Relaxed point defects in CuHg2InS4 (Pmn21)

Each is one defect in a periodic cell, named by the atoms that it adds and removes. Nearby atoms may have rearranged, and its site needn't be the most stable one. Unless it was free, the lattice is the bulk crystal's, which may come from another functional.

One Cu vacancy (Cu5Hg12In6S24), relaxed in r2SCAN:
47
Lattice="0 7.0583 -6.6495 8.0215 0 -6.6495 0 -7.0583 -13.2991" pbc="T T T"
S 5.894 -2.273 -22.561
Hg 5.974 -2.411 -19.969
In 4.035 1.167 -19.959
S 6.114 -4.824 -19.277
S 6.164 2.265 -19.225
S 4.022 -1.104 -18.937
Hg 6.025 -4.758 -16.768
Hg 1.981 2.293 -16.765
Hg 1.935 -4.756 -16.643
In 0.002 -1.168 -16.645
Cu 4.018 -1.159 -16.631
Hg 6.007 2.363 -16.647
S 2.129 -2.274 -15.906
S 5.914 -2.283 -15.925
S 4.023 -6.064 -15.8
S 4.009 0.979 -15.797
S 0.001 1.113 -15.607
S 8.019 1.113 -15.617
Hg 5.999 -2.348 -13.36
Hg 2.031 -2.4 -13.315
Cu 0.016 1.134 -13.311
In 4.012 1.153 -13.312
Cu 8.006 1.156 -13.309
Hg 6.095 4.778 -13.284
S 1.928 -4.814 -12.623
S 1.893 2.265 -12.579
S 6.116 2.283 -12.592
S 0 -1.005 -12.5
S 8.019 -0.989 -12.503
S 4.02 -1.106 -12.276
Cu 4.011 -1.15 -9.965
In 0.002 -1.148 -10.012
In 8.017 -1.107 -10.008
Hg 6.097 2.308 -9.992
Hg 2.012 2.37 -9.993
Cu 4.003 5.914 -9.973
S 2.113 -2.286 -9.282
S 5.909 -2.251 -9.24
S 4.003 0.991 -9.151
S 2.104 4.811 -9.241
Hg 2.026 -2.34 -6.718
In 3.994 1.172 -6.652
Hg 1.934 4.77 -6.633
S 1.87 2.28 -5.941
S 0.002 6.152 -5.797
S 3.994 -1.112 -5.635
S 0 1.093 -2.273
